Relaxed structures from a DFT study of an ordered monolayer of the amine C4H11N (R-NH2 → RNH2*, R = butyl) on bare Mo(110)

They can include metastable forms, forms that only their symmetry keeps from distorting, and reference structures, such as a clean host or a free molecule. Many lattices were held, and may come from another functional. Learned potentials proposed many of the starting structures, and made any amorphous part.

A slab (4 C, 11 H, 12 Mo and 1 N atoms), relaxed in rev-vdW-DF2 with the first 6 atoms held:
28
Lattice="0.9076 5.1342 0 -3.6304 2.5671 0 0 0 36" pbc="T T F"
Mo -1.815 1.284 1
Mo -2.723 3.851 1
Mo 0 3.851 1
Mo 0 0 3.223
Mo -0.908 2.567 3.223
Mo -1.815 5.134 3.223
Mo -2.719 3.857 5.439
Mo -0.908 6.416 5.441
Mo 0.002 3.853 5.46
Mo -3.623 2.584 7.559
Mo -0.914 2.573 7.571
Mo -1.807 5.13 7.72
N -1.797 5.295 10.045
H -1.698 6.319 10.127
H -0.892 4.883 10.307
H -0.211 2.562 10.421
H -2.903 3.681 10.769
C -2.893 4.782 10.883
C -2.83 5.191 12.353
H -2.824 6.298 12.427
H -1.323 2.393 12.671
H -1.877 4.85 12.802
H -0.374 0.96 13.075
C -0.38 2.065 13.149
C -0.372 2.481 14.618
H -0.393 3.58 14.72
H -3.093 4.686 15.127
H -1.242 2.078 15.159

A slab (4 C, 11 H, 12 Mo and 1 N atoms), relaxed in rev-vdW-DF2 with the first 6 atoms held:
28
Lattice="0.9076 5.1342 0 -3.6304 2.5671 0 0 0 36" pbc="T T F"
Mo -1.815 1.284 1
Mo -2.723 3.851 1
Mo 0 3.851 1
Mo 0 0 3.223
Mo -0.908 2.567 3.223
Mo -1.815 5.134 3.223
Mo -2.724 3.847 5.442
Mo 0.002 3.853 5.441
Mo -0.908 6.418 5.456
Mo -0.887 2.574 7.568
Mo -1.806 5.118 7.569
Mo -0.024 0.021 7.714
N -3.464 2.487 10.018
H -2.502 2.836 10.125
H -2.556 6.605 10.179
H -0.767 1.666 10.644
H -0.853 5.327 10.743
C -0.753 0.6 10.944
H -1.864 3.263 12.218
C -0.384 0.462 12.423
H -2.741 4.77 12.498
H 0.565 4.522 12.696
C -2.695 3.705 12.801
H -1.2 0.9 13.029
C -2.378 3.604 14.292
H -1.414 4.078 14.537
H -2.325 2.55 14.616
H -3.158 4.095 14.897

A slab (4 C, 11 H, 12 Mo and 1 N atoms), relaxed in rev-vdW-DF2 with the first 6 atoms held:
28
Lattice="0.9076 5.1342 0 -3.6304 2.5671 0 0 0 36" pbc="T T F"
Mo -1.815 1.284 1
Mo -2.723 3.851 1
Mo 0 3.851 1
Mo 0 0 3.223
Mo -0.908 2.567 3.223
Mo -1.815 5.134 3.223
Mo -2.723 3.854 5.442
Mo -0.912 6.414 5.441
Mo -0.001 3.851 5.458
Mo -0.898 2.547 7.566
Mo -3.613 2.567 7.565
Mo -1.855 5.157 7.723
H -0.592 4.64 10.047
N -1.585 4.91 10.023
H -2.132 4.059 10.204
H -1.889 6.943 10.435
C -1.87 5.987 10.998
H -2.884 5.826 11.405
H -0.743 1.055 11.641
C -0.832 6.076 12.113
H -2.039 3.048 12.467
H -0.799 5.128 12.684
C -1.988 2.115 13.061
H -2.074 7.138 13.533
H 0.082 2.393 13.701
C -0.92 2.257 14.144
H -0.878 1.36 14.784
H -1.12 3.123 14.796

A slab (8 C, 22 H, 28 Mo and 2 N atoms), relaxed in rev-vdW-DF2 with the first 14 atoms held:
60
Lattice="4.538 10.2683 0 -3.6304 2.5671 0 0 0 36" pbc="T T F"
Mo -1.815 1.284 1
Mo -2.723 3.851 1
Mo 0 3.851 1
Mo -0.908 6.418 1
Mo 1.815 6.418 1
Mo 0.908 8.985 1
Mo 3.63 8.985 1
Mo 0 0 3.223
Mo -0.908 2.567 3.223
Mo -1.815 5.134 3.223
Mo 0.908 5.134 3.223
Mo 0 7.701 3.223
Mo 2.723 7.701 3.223
Mo 1.815 10.268 3.223
Mo 3.629 8.984 5.447
Mo -1.815 1.291 5.468
Mo -2.725 3.847 5.453
Mo 0.003 3.854 5.451
Mo -0.909 6.412 5.468
Mo 1.817 6.42 5.453
Mo 0.908 8.986 5.453
Mo -0.887 2.592 7.568
Mo -1.815 5.127 7.579
Mo 0.03 7.721 7.564
Mo 2.728 7.706 7.616
Mo 1.798 10.262 7.569
Mo 4.523 10.26 7.74
Mo 0.919 5.143 7.756
N -3.544 2.666 10.053
H -2.67 3.211 10.082
N 1.093 5.255 10.06
H 1.847 5.955 10.07
H -0.665 0.735 10.346
H 0.237 5.74 10.349
H -1.98 5.805 10.345
H 1.463 10.904 10.317
H 2.605 8.72 10.622
C 1.057 11.736 10.926
C 1.395 4.12 10.969
H -0.632 3.476 11.245
C 3.32 8.784 11.469
H -0.026 9.219 11.492
H -1.348 6.94 11.584
H 1.752 11.915 11.77
C 0.225 3.782 11.88
H 2.954 9.584 12.143
C -0.269 10.02 12.219
H -2.786 4.327 12.343
H 1.201 7.142 12.258
H -0.091 4.691 12.426
C 0.565 2.681 12.886
H 0.564 10.028 12.947
C 2.059 7.134 12.952
H -1.468 2.016 13.339
H 2.096 6.145 13.436
H -2.166 5.551 13.455
H 1.854 7.882 13.736
C -0.569 2.376 13.866
H -0.857 3.276 14.433
H -0.274 1.602 14.59

A slab (8 C, 22 H, 28 Mo and 2 N atoms), relaxed in rev-vdW-DF2 with the first 14 atoms held:
60
Lattice="-9.076 2.5671 0 -0.9076 -5.1342 0 0 0 36" pbc="T T F"
Mo -2.723 -3.851 1
Mo -9.076 -1.284 1
Mo -6.353 -1.284 1
Mo -3.63 -1.284 1
Mo -0.908 -1.284 1
Mo -7.261 1.283 1
Mo -4.538 1.284 1
Mo -7.261 -2.567 3.223
Mo -4.538 -2.567 3.223
Mo -1.815 -2.567 3.223
Mo -8.168 0 3.223
Mo -5.446 0 3.223
Mo -2.723 0 3.223
Mo 0 0 3.223
Mo -2.724 -3.849 5.446
Mo -6.349 -1.289 5.447
Mo -0.907 -1.289 5.447
Mo -7.259 1.286 5.447
Mo -9.074 -1.284 5.468
Mo -3.618 -1.289 5.46
Mo -4.553 1.283 5.459
Mo -4.544 -2.566 7.581
Mo -8.168 0.007 7.565
Mo -5.434 -0.005 7.59
Mo -2.731 -0.003 7.583
Mo -0.015 -0.003 7.563
Mo -7.24 -2.584 7.723
Mo -1.799 -2.576 7.718
N -1.965 -2.612 10.031
N -7.375 -2.443 10.047
H -2.324 -3.574 10.119
H -8.342 -2.098 10.087
H -2.743 -1.979 10.26
H -6.761 -1.656 10.292
H -8.963 -0.06 10.325
H -6.607 0.644 10.43
H -5.093 -3.679 10.511
C -0.797 -2.393 10.913
C -6.279 1.551 10.976
H -0.734 -1.314 11.132
C -5.739 -3.735 11.413
H -4.769 -0.745 11.379
H -0.92 -4.299 11.912
H -2.433 0.042 11.879
H -6.93 1.667 11.864
H -5.456 -2.898 12.08
C -4.594 0.064 12.117
C -0.84 -3.228 12.191
H -7.777 -0.699 12.499
C -3.182 -0.06 12.683
H -1.757 -2.995 12.762
H -5.336 -0.077 12.925
C -8.688 -0.464 13.08
H -3.021 -1.032 13.176
H -8.608 0.604 13.355
H -2.979 0.73 13.426
H -8.769 -2.394 14.094
C -8.726 -1.32 14.345
H -7.836 -1.159 14.971
H -9.613 -1.086 14.955

A slab (8 C, 22 H, 28 Mo and 2 N atoms), relaxed in rev-vdW-DF2 with the first 14 atoms held:
60
Lattice="0 7.7012 0 -6.3532 2.5671 0 0 0 36" pbc="T T F"
Mo -1.815 1.284 1
Mo -5.446 3.851 1
Mo -2.723 3.851 1
Mo 0 3.851 1
Mo -3.63 6.418 1
Mo -0.908 6.418 1
Mo -4.538 8.985 1
Mo 0 0 3.223
Mo -3.63 2.567 3.223
Mo -0.908 2.567 3.223
Mo -4.538 5.134 3.223
Mo -1.815 5.134 3.223
Mo -5.446 7.701 3.223
Mo -2.723 7.701 3.223
Mo -5.433 3.834 5.45
Mo -2.722 3.846 5.443
Mo 0 3.859 5.441
Mo -4.539 8.986 5.446
Mo -1.827 1.3 5.454
Mo -3.645 6.43 5.452
Mo -0.894 6.404 5.457
Mo -4.531 5.135 7.537
Mo -0.906 2.562 7.571
Mo -1.807 5.152 7.588
Mo -2.708 7.71 7.565
Mo -6.352 10.26 7.578
Mo -3.619 2.582 7.725
Mo -5.475 7.701 7.727
N -3.549 2.857 10.045
H -2.898 3.658 10.03
N -5.183 7.464 10.013
H -4.515 6.681 10.081
H -4.654 8.308 10.256
H -3.019 2.06 10.425
H -5.165 4.108 10.444
H -5.513 2.413 10.682
H -0.441 3.751 10.678
H -0.713 5.5 10.696
C -4.736 3.18 10.866
C -6.323 7.284 10.937
C -4.447 3.326 12.356
C -5.939 7.337 12.415
H -3.762 4.181 12.516
H -5.397 8.28 12.619
H -3.907 2.429 12.723
H -5.231 6.519 12.651
H -6.263 4.41 12.806
H -0.045 0.098 13.021
H -1.527 5.477 13.036
C -5.72 3.524 13.183
H -1.331 3.725 13.151
C -0.81 4.685 13.329
C -5.427 3.684 14.674
C -0.469 4.823 14.811
H -4.769 4.55 14.856
H -0.001 5.8 15.02
H -4.913 2.793 15.072
H -6.116 6.609 15.131
H -6.347 3.831 15.26
H -1.367 4.741 15.443

A slab (4 C, 11 H, 16 Mo and 1 N atoms), relaxed in rev-vdW-DF2 with the first 8 atoms held:
32
Lattice="-5.4456 0 0 -0.9076 -5.1342 0 0 0 36" pbc="T T F"
Mo -5.446 -3.851 1
Mo -2.723 -3.851 1
Mo -3.63 -1.284 1
Mo -0.908 -1.284 1
Mo -4.538 -2.567 3.223
Mo -1.815 -2.567 3.223
Mo -2.723 0 3.223
Mo 0 0 3.223
Mo -5.445 -3.854 5.449
Mo -2.701 -3.856 5.461
Mo -3.651 -1.276 5.464
Mo -0.914 -1.278 5.451
Mo -4.53 -2.573 7.567
Mo -1.823 -2.571 7.601
Mo -2.708 -0.01 7.576
Mo -0.929 -5.108 7.74
H -4.5 -0.951 10.016
N -5.256 -0.248 10.031
H -0.675 -0.748 10.275
H -1.85 -2.856 10.371
H -5.007 -3.748 10.643
C -5.863 -4.332 11.033
C -1.608 -3.427 11.294
H -2.505 -4.041 11.501
H -2.764 -0.959 11.787
H -5.55 -4.801 11.987
H -0.451 -1.881 12.274
C -1.364 -2.475 12.464
C -2.55 -1.542 12.697
H -3.46 -2.116 12.942
H -1.157 -3.058 13.381
H -2.365 -0.832 13.519

A slab (4 C, 11 H, 16 Mo and 1 N atoms), relaxed in rev-vdW-DF2 with the first 8 atoms held:
32
Lattice="5.4456 0 0 -1.8152 5.1342 0 0 0 36" pbc="T T F"
Mo 0.908 1.284 1
Mo 3.63 1.284 1
Mo 0 3.851 1
Mo 2.723 3.851 1
Mo 0 0 3.223
Mo 2.723 0 3.223
Mo -0.908 2.567 3.223
Mo 1.815 2.567 3.223
Mo 0.004 3.857 5.442
Mo 0.886 1.296 5.473
Mo 3.626 1.276 5.451
Mo 2.744 3.833 5.469
Mo 2.719 0 7.599
Mo 1.795 2.564 7.567
Mo 3.626 5.126 7.572
Mo -0.898 2.571 7.759
H 3.494 1.956 10.115
N 4.366 2.499 10.059
H -0.32 1.868 10.344
H -1.589 4.514 10.345
H 0.929 4.177 10.539
C -1.131 3.694 10.937
C 0.254 4.099 11.418
H 1.812 1.101 11.461
H 3.656 3.499 11.805
H 0.664 3.3 12.069
C 2.048 0.29 12.181
H 4.209 0.597 12.188
H 1.223 0.285 12.918
C 3.365 0.587 12.897
H 3.342 1.562 13.41
H 1.765 4.95 13.655

A slab (4 C, 11 H, 16 Mo and 1 N atoms), relaxed in rev-vdW-DF2 with the first 8 atoms held:
32
Lattice="3.6304 5.1342 0 -3.6304 2.5671 0 0 0 36" pbc="T T F"
Mo -1.815 1.284 1
Mo 0.908 1.284 1
Mo 0 3.851 1
Mo 2.723 3.851 1
Mo 0 0 3.223
Mo -0.908 2.567 3.223
Mo 1.815 2.567 3.223
Mo 0.908 5.134 3.223
Mo 1.814 6.415 5.447
Mo 0.906 1.287 5.465
Mo 0 3.851 5.452
Mo -0.906 6.417 5.456
Mo 0.911 5.131 7.613
Mo -1.791 5.157 7.559
Mo -0.002 7.691 7.566
Mo -0.918 2.564 7.747
N -0.734 2.607 10.051
H 0.137 3.154 10.099
H -0.237 0.575 10.266
H -1.483 3.229 10.379
H 0.899 6.064 10.572
C -0.654 1.388 10.894
H 1.879 3.978 11.389
C 1.612 6.111 11.424
H 0.039 1.556 11.744
H -2.392 1.758 12.115
C 1.653 4.762 12.139
H -0.515 4.501 12.208
C 0.356 4.442 12.882
H 2.495 4.745 12.856
H 0.377 3.433 13.325
H 0.185 5.161 13.7
